Relaxed point defects in WO3 (P4/nmm)

Each is one defect in a periodic cell, named by the atoms that it adds and removes. Nearby atoms may have rearranged, and its site needn't be the most stable one. Unless it was free, the lattice is the bulk crystal's, which may come from another functional.

One W vacancy (O48W15, charge -6), loosely relaxed in r2SCAN:
63
Lattice="-10.6009 0 0 0 -10.6009 0 -5.3005 -5.3005 7.938" pbc="T T T"
O -5.513 -10.381 0.034
O -2.776 -5.487 0.005
O -5.172 -2.506 0.043
O -10.374 -2.438 0.045
O -8.178 -0.41 0.029
O -0.397 -10.385 0.074
O -7.528 -8.188 0.068
O -10.365 -7.546 0.091
O -5.467 -5.195 0.062
W -3.967 -3.988 0.069
W -3.978 -9.283 0.253
W -9.286 -3.977 0.253
O -3.936 -3.983 1.939
O -11.926 -11.896 2.011
O -6.673 -11.854 2.009
O -3.924 -9.294 2.029
O -11.926 -6.671 2.006
O -6.737 -6.626 2.004
O -9.234 -3.992 2.03
O -9.261 -9.325 2.344
W -11.873 -11.874 3.769
W -6.588 -11.856 3.764
W -11.878 -6.572 3.759
W -6.581 -6.576 3.753
O -5.084 -5.548 3.793
O -5.575 -2.878 3.824
O -2.874 -13 3.918
O -5.534 -8.2 3.918
O -10.363 -5.512 3.943
O -13.03 -5.104 3.879
O -10.837 -2.908 3.933
O -8.186 -13.037 3.987
O -5.059 -10.815 3.955
O -13.06 -10.385 4.009
O -2.889 -7.73 3.994
O -7.748 -5.079 4.01
W -3.962 -3.89 4.009
O -10.414 -10.863 4.068
O -7.711 -10.432 4.134
W -9.246 -9.175 4.053
O -10.884 -8.151 4.09
O -8.143 -7.685 4.136
W -3.953 -9.212 4.198
W -9.255 -3.911 4.198
O -4.057 -4.032 5.717
O -11.97 -12.006 5.888
O -6.535 -12.043 5.883
O -11.944 -6.553 5.888
O -6.485 -6.586 5.875
O -9.311 -14.55 5.952
O -9.321 -9.314 6.033
O -4.018 -9.237 5.952
W -12.008 -12.014 7.682
W -6.53 -12.024 7.68
W -12.021 -6.564 7.681
W -6.554 -6.528 7.672
O -8.236 -5.523 7.849
O -7.718 -13.508 7.931
O -10.31 -13.058 7.935
O -13.496 -10.824 7.888
O -5.507 -10.326 7.918
O -13.048 -8.239 7.896
O -7.783 -8.101 7.921

One interstitial O atom (O49W16, charge -2), loosely relaxed in r2SCAN:
65
Lattice="-10.6009 0 0 0 -10.6009 0 -5.3005 -5.3005 7.938" pbc="T T T"
O -7.875 -10.592 0.002
O -2.767 -7.967 0.022
O -7.954 -7.901 0.012
O -0.052 -5.386 0.049
O -2.612 -5.295 0.04
O -2.73 -2.57 0.012
O -10.549 -0.015 0.01
O -2.698 -10.508 0.075
W -9.539 -3.981 0.205
W -9.154 -9.3 0.266
W -3.861 -3.996 0.27
W -4.644 -9.294 0.715
O -6.06 -9.316 1.675
O -6.554 -6.618 1.945
O -6.604 -1.402 1.943
O -1.359 -11.878 1.972
O -9.223 -9.269 2.019
O -1.388 -6.73 1.98
O -3.948 -3.954 2.025
O -9.346 -3.93 1.954
O -3.627 -9.211 2.24
W -11.83 -11.863 3.72
W -6.57 -11.857 3.695
W -11.885 -6.56 3.722
W -6.526 -6.564 3.698
O -7.794 -5.168 3.839
O -8.124 -13.083 3.913
O -10.385 -10.789 3.931
O -5.114 -10.801 3.929
O -7.788 -10.471 3.949
O -10.423 -5.505 3.863
O -13.089 -5.148 3.938
O -2.829 -13.071 3.991
O -10.771 -8.171 3.976
O -5.46 -8.12 4.016
O -8.089 -7.787 3.988
O -5.096 -5.476 3.96
O -10.829 -2.852 3.954
O -5.498 -2.871 3.992
O -13.059 -10.473 4.095
W -9.222 -9.18 4.216
W -3.887 -9.205 4.235
O -2.793 -7.763 4.177
W -9.22 -3.913 4.151
W -3.939 -3.87 4.228
O -6.685 -12.022 5.909
O -11.953 -11.877 5.892
O -11.905 -6.652 5.878
O -6.712 -6.482 5.915
O -9.241 -4.019 5.854
O -14.525 -14.572 5.978
O -9.219 -9.279 5.966
O -4.065 -9.341 6.002
W -11.967 -11.776 7.64
W -11.954 -6.812 7.628
O -10.575 -13.134 7.736
W -6.737 -12.175 7.674
W -6.758 -6.393 7.682
O -13.373 -7.924 7.845
O -10.495 -5.536 7.803
O -5.314 -13.328 7.924
O -10.576 -10.582 7.921
O -13.267 -10.539 7.915
O -10.684 -8.095 7.885
O -5.449 -7.966 7.915

One interstitial O atom (O49W16, charge -1, atomic moments summing to 0.8 μB), loosely relaxed in r2SCAN:
65
Lattice="-10.6009 0 0 0 -10.6009 0 -5.3005 -5.3005 7.938" pbc="T T T"
O -0.189 -10.413 0.043
O -10.419 -7.819 0.022
O -8.138 -5.426 0.04
O -0.194 -5.167 0.013
O -5.456 -5.126 0.025
O -2.542 -2.757 0.001
O -5.169 -2.547 0.01
O -2.927 -0.11 0.144
W -9.498 -3.917 0.246
W -9.164 -9.327 0.262
W -3.87 -4.04 0.272
W -4.333 -9.262 0.417
O -5.717 -9.551 1.644
O -6.621 -1.379 1.941
O -9.173 -9.299 2.013
O -6.608 -6.653 1.955
O -1.362 -6.668 1.969
O -3.899 -4.006 2.025
O -9.413 -3.905 2
O -1.345 -1.344 1.976
O -3.709 -8.942 2.103
W -6.494 -11.971 3.685
W -11.932 -11.797 3.724
W -11.805 -6.684 3.717
W -6.641 -6.493 3.699
O -7.858 -5.151 3.847
O -10.431 -10.776 3.935
O -5.125 -10.785 3.914
O -13.124 -10.445 3.937
O -10.749 -8.18 3.888
O -5.467 -2.876 3.916
O -8.125 -13.098 3.952
O -2.82 -13.097 4.016
O -7.785 -10.497 4.007
O -8.101 -7.805 4.009
O -10.459 -5.481 3.976
O -5.156 -5.466 3.956
O -13.101 -5.189 4.025
O -5.518 -8.098 4.081
O -2.809 -7.775 4.1
O -10.833 -2.819 4.072
W -9.142 -9.288 4.228
W -4.016 -9.129 4.227
W -3.851 -3.98 4.24
W -9.321 -3.843 4.24
O -6.602 -12.03 5.908
O -11.999 -11.815 5.923
O -11.952 -6.836 5.863
O -14.577 -14.579 5.989
O -9.214 -14.56 5.967
O -9.272 -9.283 5.976
O -4.01 -9.314 5.979
O -6.769 -6.45 5.957
W -11.915 -6.799 7.613
O -10.805 -5.233 7.56
W -6.644 -12.134 7.664
W -12.011 -11.792 7.675
W -6.768 -6.444 7.712
O -10.432 -13.022 7.802
O -13.081 -13.393 7.925
O -7.845 -13.414 7.885
O -8.082 -10.758 7.93
O -13.178 -8.117 7.928
O -15.847 -7.756 7.885
O -13.407 -5.478 7.914

One interstitial W atom (O48W17, charge +6), loosely relaxed in r2SCAN:
65
Lattice="-10.6009 0 0 0 -10.6009 0 -5.3005 -5.3005 7.938" pbc="T T T"
W -3.814 -9.168 0.03
O -5.806 -8.269 0.007
O -0.145 -2.818 0.014
O -7.73 -4.997 0.08
O -2.537 -10.395 0.184
O -2.861 -7.716 0.229
O -5.086 -5.564 0.209
O -5.479 -2.87 0.168
O -8.11 -2.34 0.163
O -10.37 -0.147 0.199
O -10.739 -8.126 0.264
W -4.016 -4.151 0.306
W -9.214 -3.877 0.326
W -6.506 -9.797 1.201
O -8.224 -9.152 1.581
O -4.698 -9.367 1.813
O -1.267 -6.368 1.844
O -6.812 -6.714 2.009
O -3.753 -4.046 2.038
O -1.408 -1.426 1.963
O -9.357 -3.995 2.061
O -6.607 -11.258 2.264
O -10.547 -8.042 3.545
O -2.702 -7.948 3.579
W -11.883 -6.87 3.556
W -12.071 -11.833 3.702
W -6.798 -6.592 3.746
O -10.509 -10.608 3.805
O -2.648 -10.476 3.844
O -5.281 -2.638 3.799
O -7.974 -13.155 3.9
O -5.228 -5.301 3.89
O -10.622 -13.259 4.043
O -7.893 -5.145 4.022
O -13.272 -13.202 4.083
W -6.581 -12.089 4.093
O -8.051 -7.878 4.126
O -5.353 -7.909 4.079
O -10.562 -5.376 4.123
O -13.138 -5.317 4.12
W -3.865 -4.155 4.144
W -9.463 -3.994 4.222
O -5.236 -10.601 4.409
O -7.87 -10.512 4.382
W -9.26 -9.406 4.4
W -4.111 -9.212 4.355
O -11.861 -7.137 5.694
O -11.805 -11.682 5.893
O -6.56 -12.235 6.039
O -14.351 -9.019 6.045
O -4.136 -4.041 6.009
O -9.275 -14.483 6.097
O -9.592 -9.269 6.1
O -6.613 -6.478 6.053
W -11.871 -6.907 7.405
O -13.572 -12.875 7.517
W -12.101 -11.899 7.591
O -12.893 -5.148 7.634
O -7.727 -10.42 7.742
W -6.492 -11.769 7.791
O -15.633 -10.732 7.754
O -8.145 -7.822 7.836
W -6.716 -6.76 7.765
W -14.71 -14.595 7.868
O -10.607 -5.534 7.879

O in place of one W atom (O49W15, charge -2), loosely relaxed in r2SCAN:
64
Lattice="-10.6009 0 0 0 -10.6009 0 -5.3005 -5.3005 7.938" pbc="T T T"
O -5.062 -2.512 0.01
O -10.315 -2.449 0.034
O -5.291 -7.854 0.085
O -8.2 -5.646 0.057
O -2.929 -5.422 0.113
O -0.261 -10.378 0.325
W -4.046 -9.43 0.252
O -5.472 -5.062 0.265
W -9.353 -4.073 0.268
W -3.765 -3.774 0.343
O -8.682 -8.833 0.447
O -8.536 -8.593 1.67
O -1.421 -6.663 1.942
O -4 -9.37 2.009
O -6.739 -6.72 2.011
O -9.298 -4.041 2.026
O -6.658 -1.459 1.952
O -1.448 -1.483 2.007
O -3.714 -3.652 2.096
W -11.838 -11.921 3.73
W -6.738 -11.942 3.693
O -7.992 -10.489 3.728
W -12.024 -6.639 3.691
W -6.497 -6.569 3.745
O -5.196 -5.33 3.652
O -10.525 -10.677 3.783
O -10.646 -8.105 3.811
O -5.326 -10.671 3.948
O -2.745 -7.96 3.943
O -10.534 -5.458 3.945
O -13.193 -5.256 3.937
O -8.11 -13.204 3.962
O -13.229 -10.603 3.992
O -5.372 -8.029 3.983
O -7.877 -5.251 4.037
O -10.726 -2.793 3.987
O -5.437 -2.696 4.028
W -3.994 -9.371 4.222
O -7.999 -7.871 4.233
W -9.305 -4.07 4.23
O -13.288 -13.149 4.344
W -9.247 -9.182 4.312
W -3.962 -3.853 4.26
O -6.873 -11.812 5.838
O -11.932 -6.767 5.833
O -6.337 -6.373 5.917
O -4.185 -4.228 5.898
O -11.73 -11.717 6.009
O -9.393 -9.396 6.023
O -4.013 -9.352 5.97
O -9.367 -4.027 5.977
O -13.166 -13.539 7.571
W -6.747 -12.001 7.609
W -12.066 -6.757 7.614
W -6.402 -6.449 7.7
O -5.303 -12.917 7.771
W -11.776 -11.742 7.775
O -7.649 -8.1 7.786
O -10.816 -15.821 7.928
O -7.963 -13.422 7.873
O -5.563 -10.37 7.929
O -13.019 -8.37 7.872
O -13.444 -5.772 7.907
O -8.148 -5.509 7.908

O in place of one W atom (O49W15, charge -4), loosely relaxed in r2SCAN:
64
Lattice="-10.6009 0 0 0 -10.6009 0 -5.3005 -5.3005 7.938" pbc="T T T"
O -5.521 -10.354 0.049
O -0.061 -8.068 0.014
O -5.104 -7.788 0.012
W -4.204 -3.935 0.026
O -10.368 -2.537 0.044
O -2.76 -5.506 0.091
O -5.514 -5.151 0.06
O -0.058 -5.23 0.066
O -8.246 -0.304 0.134
W -3.896 -9.311 0.271
W -9.116 -4.01 0.261
O -10.983 -9.243 0.718
O -11.799 -11.825 1.923
O -3.931 -3.862 1.855
O -6.665 -11.897 1.996
O -3.872 -9.281 2.035
O -11.785 -6.774 2.003
O -6.731 -6.835 1.991
O -9.108 -4 2.026
O -9.106 -9.054 2.398
W -11.817 -12.043 3.689
W -6.648 -11.792 3.747
W -6.546 -6.794 3.737
W -11.929 -6.512 3.737
O -2.822 -5.503 3.667
O -12.996 -2.826 3.747
O -5.514 -5.122 3.766
O -10.316 -13.066 3.882
O -5.104 -13.001 3.927
O -5.458 -10.363 3.939
O -5 -7.763 3.915
O -10.748 -5.071 3.901
W -4.084 -3.938 3.943
O -2.802 -10.817 3.978
O -10.812 -10.405 4.034
O -13.003 -8.148 4.043
O -8.092 -5.524 4.038
O -7.7 -2.852 4.043
O -8.132 -10.823 4.063
W -9.391 -9.196 4.084
W -3.817 -9.33 4.218
O -7.661 -8.133 4.234
W -9.113 -4.033 4.218
O -10.431 -7.684 4.286
O -3.826 -4.064 5.627
O -11.902 -12.049 5.839
O -6.557 -11.867 5.941
O -6.43 -6.615 5.924
O -12.113 -6.381 5.889
O -14.543 -9.318 5.975
O -9.283 -4 5.963
O -9.184 -9.357 6.108
W -12 -12.191 7.622
O -5.63 -15.58 7.711
W -6.64 -11.85 7.708
W -6.56 -6.715 7.685
W -12.091 -6.403 7.674
O -13.067 -13.504 7.806
O -7.867 -13.384 7.887
O -13.376 -10.809 7.92
O -13.027 -8.16 7.892
O -7.736 -8.05 7.873
O -10.489 -7.726 7.851
O -8.154 -5.493 7.926

O in place of one W atom (O49W15, charge -3, atomic moments summing to 0.9 μB), loosely relaxed in r2SCAN:
64
Lattice="-10.6009 0 0 0 -10.6009 0 -5.3005 -5.3005 7.938" pbc="T T T"
O -5.491 -10.368 0.024
O -7.714 -8.241 0.047
O -2.504 -8.095 0.016
O -8.093 -5.547 0.001
O -0.09 -5.212 0.048
W -4.274 -3.939 0.013
O -2.793 -5.484 0.079
O -2.453 -2.777 0.096
O -10.38 -2.516 0.062
O -8.263 -0.27 0.1
O -2.769 -0.15 0.053
W -3.925 -9.316 0.276
W -9.118 -4.056 0.264
O -10.895 -9.209 0.442
O -11.667 -11.689 1.923
O -4.053 -3.953 1.855
O -6.691 -11.854 1.996
O -3.94 -9.272 2.034
O -11.75 -6.78 1.978
O -6.597 -6.733 1.999
O -9.129 -4.028 2.022
O -9.301 -9.206 2.38
O -2.806 -5.498 3.639
O -2.404 -2.783 3.558
W -11.807 -12.032 3.679
W -6.667 -11.794 3.748
W -6.532 -6.778 3.749
W -11.935 -6.526 3.718
O -10.333 -13.077 3.898
O -5.125 -13.009 3.931
O -10.743 -5.087 3.926
W -4.068 -3.918 3.935
O -2.791 -10.805 3.96
O -5.453 -10.38 3.976
O -13.014 -8.143 4.013
O -5.014 -7.772 3.986
O -8.079 -5.515 4.032
O -5.484 -5.13 3.954
O -7.721 -2.843 4.016
O -8.127 -10.803 4.102
W -9.412 -9.21 4.088
O -7.695 -8.126 4.101
O -10.821 -10.432 4.225
W -3.826 -9.339 4.235
W -9.12 -4.045 4.228
O -10.435 -7.689 4.287
O -14.217 -3.93 5.583
O -12.027 -12.196 5.838
O -12.135 -6.408 5.892
O -6.614 -11.891 5.969
O -14.51 -9.329 5.992
O -6.55 -6.69 6.001
O -9.24 -4.004 5.979
O -9.124 -9.273 6.141
O -5.496 -15.489 7.481
W -12.002 -12.226 7.622
W -6.704 -11.835 7.729
W -12.129 -6.412 7.669
O -15.786 -13.33 7.843
W -6.599 -6.786 7.764
O -10.352 -13.07 7.904
O -10.875 -10.454 7.862
O -13.059 -8.154 7.912
O -10.516 -7.711 7.878

W in place of one O atom (O47W17, charge +6), loosely relaxed in r2SCAN:
64
Lattice="-10.6009 0 0 0 -10.6009 0 -5.3005 -5.3005 7.938" pbc="T T T"
O -5.059 -7.803 0.049
O -8.107 -5.532 0.025
O -2.888 -0.266 0.014
O -8.208 -0.25 0.028
O -7.765 -2.818 0.056
O -10.464 -2.511 0.056
O -5.131 -2.476 0.079
O -5.467 -5.111 0.198
W -3.935 -9.337 0.302
O -10.415 -7.746 0.286
W -9.153 -3.994 0.298
W -3.92 -3.933 0.293
O -0.343 -10.328 0.439
O -2.168 -8.343 0.352
W -11.171 -8.796 1.702
O -6.636 -11.818 1.944
O -3.967 -9.381 2.04
O -6.69 -6.768 2.022
O -1.369 -6.764 2.003
O -9.227 -4.02 2.031
O -3.801 -3.841 2.037
O -1.565 -1.616 1.962
O -10.816 -10.235 3.213
O -10.35 -7.944 3.243
W -11.913 -12.077 3.67
W -6.672 -11.764 3.674
W -6.547 -6.708 3.743
W -11.996 -6.436 3.818
O -5.39 -5.147 3.827
O -10.436 -13.053 3.947
O -5.172 -13.047 3.908
O -8.249 -10.734 3.919
O -2.792 -5.4 3.948
O -5.489 -10.437 4.025
O -13.064 -8.105 4.018
O -5.195 -7.861 3.999
O -10.701 -5.193 4.007
O -7.783 -2.734 3.951
O -2.748 -10.766 4.061
O -8.024 -5.423 4.069
W -4.128 -3.848 4.125
O -7.925 -8.085 4.184
O -13.119 -2.816 4.175
W -9.294 -9.275 4.259
W -3.829 -9.325 4.304
W -9.09 -3.977 4.276
O -9.677 -9.32 5.944
O -11.84 -6.727 5.895
O -4.28 -14.587 6.006
O -9.15 -14.483 6.017
O -6.659 -12.009 5.955
O -11.741 -11.806 5.978
O -14.528 -9.274 6.032
O -6.435 -6.464 6.001
W -11.787 -11.852 7.712
W -6.67 -11.789 7.675
O -7.809 -8.19 7.707
W -6.589 -6.68 7.716
W -11.824 -6.646 7.666
W -14.417 -14.618 7.812
O -10.811 -15.729 7.881
O -13.062 -13.499 7.926
O -8.234 -10.847 7.915
O -5.51 -10.454 7.912
